Relaxed structures: Fm-3m Co2FeSi(111) on Fm-3m CdF2(111)

1 cell of Co2FeSi(111) on 1 of CdF2(111), with [1-10] along [10-1]; the film is strained by −3.7% and −3.7% in the plane and +4.1% along its normal. The learned potential PET-MAD placed the film on the substrate, for up to three pairs of terminations. DFT then relaxed up to 6 Å on each side of the interface, with the rest of the substrate held and the rest of the film rigid, and the same atoms of each slab alone.

The interface (6 Cd, 8 Co, 12 F, 4 Fe and 4 Si atoms), relaxed in r2SCAN+rVV10:
34
Lattice="3.8031 0 0 -1.9016 3.2936 0 0 0 44.8" pbc="T T F"
F 0.002 0.004 6.647
Cd 1.905 1.1 7.426
F 0.002 2.197 8.221
F 1.903 1.099 9.765
Cd 0.001 2.196 10.527
F 1.901 3.293 11.31
F 0 2.196 12.849
Cd 0 0 13.625
F 1.902 1.098 14.402
F 0 0 15.954
Cd 1.902 1.098 16.731
F 0 2.196 17.507
F 1.901 1.098 19.068
Cd -0.001 2.196 19.821
F -0.001 0 20.638
F -0.002 2.195 22.175
Cd 1.899 3.293 22.933
F 1.899 1.097 23.689
Fe 1.898 1.096 25.659
Co 1.899 3.292 26.553
Si -0.004 2.194 27.159
Co 1.897 1.097 28.109
Fe 1.897 3.292 28.933
Co -0.004 2.194 29.761
Si 1.897 1.096 30.564
Co 1.897 3.292 31.388
Fe -0.004 2.194 32.228
Co 1.897 1.096 33.068
Si 1.897 3.292 33.907
Co -0.004 2.194 34.747
Fe 1.897 1.096 35.587
Co 1.897 3.292 36.426
Si -0.004 2.194 37.266
Co 1.897 1.096 38.105

The strained slab of Fm-3m Co2FeSi(111) alone (8 Co, 4 Fe and 4 Si atoms), relaxed in r2SCAN+rVV10:
16
Lattice="3.8031 0 0 -1.9016 3.2936 0 0 0 25.6" pbc="T T F"
Fe 1.896 1.095 6.658
Co 1.896 3.291 7.551
Si -0.006 2.193 8.111
Co 1.894 1.096 9.087
Fe 1.895 3.292 9.926
Co -0.007 2.194 10.752
Si 1.895 1.096 11.559
Co 1.896 3.291 12.38
Fe -0.006 2.193 13.22
Co 1.896 1.095 14.059
Si 1.896 3.291 14.899
Co -0.006 2.193 15.739
Fe 1.896 1.095 16.578
Co 1.896 3.291 17.418
Si -0.006 2.193 18.257
Co 1.896 1.095 19.097

The interface (6 Cd, 8 Co, 12 F, 4 Fe and 4 Si atoms), relaxed in r2SCAN+rVV10:
34
Lattice="3.8031 0 0 -1.9016 3.2936 0 0 0 44.8" pbc="T T F"
F 0.002 0.004 6.611
Cd 1.905 1.1 7.389
F 0.002 2.197 8.184
F 1.903 1.099 9.728
Cd 0.001 2.196 10.491
F 1.901 3.293 11.273
F 0 2.196 12.812
Cd 0 0 13.589
F 1.902 1.098 14.365
F 0 0 15.917
Cd 1.902 1.098 16.694
F 0 2.196 17.47
F 1.904 1.094 19.035
Cd 0.002 2.192 19.789
F 1.904 3.288 20.58
F 0.003 2.195 22.139
Cd -1.898 3.291 22.893
F 1.905 1.095 23.615
Co 1.915 1.083 25.587
Fe -1.889 3.28 26.407
Co 0.014 2.181 27.253
Si 1.916 1.083 27.996
Co -1.888 3.279 28.879
Fe 0.014 2.18 29.682
Co 1.915 1.083 30.531
Si -1.888 3.278 31.323
Co 0.013 2.18 32.163
Fe 1.915 1.083 33.003
Co -1.888 3.278 33.842
Si 0.013 2.18 34.682
Co 1.915 1.083 35.522
Fe -1.888 3.278 36.361
Co 0.013 2.18 37.201
Si 1.915 1.083 38.04

The strained slab of Fm-3m Co2FeSi(111) alone (8 Co, 4 Fe and 4 Si atoms), relaxed in r2SCAN+rVV10:
16
Lattice="3.8031 0 0 -1.9016 3.2936 0 0 0 25.6" pbc="T T F"
Co 1.919 1.077 6.669
Fe -1.883 3.272 7.481
Co 0.018 2.175 8.302
Si 1.919 1.077 9.06
Co -1.884 3.273 9.942
Fe 0.018 2.175 10.735
Co 1.919 1.077 11.591
Si -1.885 3.273 12.38
Co 0.017 2.175 13.22
Fe 1.919 1.077 14.059
Co -1.885 3.273 14.899
Si 0.017 2.175 15.739
Co 1.919 1.077 16.578
Fe -1.885 3.273 17.418
Co 0.017 2.175 18.257
Si 1.919 1.077 19.097

The interface (6 Cd, 8 Co, 12 F, 4 Fe and 4 Si atoms), relaxed in r2SCAN+rVV10:
34
Lattice="3.8031 0 0 -1.9016 3.2936 0 0 0 44.8" pbc="T T F"
F 0.002 0.004 6.581
Cd 1.905 1.1 7.359
F 0.002 2.197 8.155
F 1.903 1.099 9.698
Cd 0.001 2.196 10.461
F 1.901 3.293 11.244
F 0 2.196 12.783
Cd 0 0 13.559
F 1.902 1.098 14.335
F 0 0 15.888
Cd 1.902 1.098 16.664
F 0 2.196 17.441
F 1.901 1.098 19.019
Cd -0.001 2.196 19.739
F 0 0 20.576
F -0.001 2.197 22.128
Cd -0.001 0.001 22.851
F 1.902 1.099 23.584
Si 1.907 1.097 25.383
Co -1.897 3.292 26.068
Fe 0.005 2.195 26.701
Co 1.906 1.097 27.738
Si -1.896 3.292 28.49
Co 0.006 2.194 29.295
Fe 1.908 1.096 30.153
Co -1.893 3.291 30.96
Si 0.008 2.193 31.8
Co 1.91 1.095 32.639
Fe -1.893 3.291 33.479
Co 0.008 2.193 34.319
Si 1.91 1.095 35.158
Co -1.893 3.291 35.998
Fe 0.008 2.193 36.837
Co 1.91 1.095 37.677

The strained slab of Fm-3m Co2FeSi(111) alone (8 Co, 4 Fe and 4 Si atoms), relaxed in r2SCAN+rVV10:
16
Lattice="3.8031 0 0 -1.9016 3.2936 0 0 0 25.6" pbc="T T F"
Si 1.932 1.098 6.777
Co 0.03 0 7.508
Fe 0.028 2.197 8.147
Co 1.926 1.101 9.153
Si 0.024 0.003 9.886
Co 0.024 2.199 10.729
Fe 1.924 1.102 11.571
Co 0.023 0.004 12.38
Si 0.023 2.2 13.22
Co 1.924 1.102 14.059
Fe 0.023 0.004 14.899
Co 0.023 2.2 15.739
Si 1.924 1.102 16.578
Co 0.023 0.004 17.418
Fe 0.023 2.2 18.257
Co 1.924 1.102 19.097
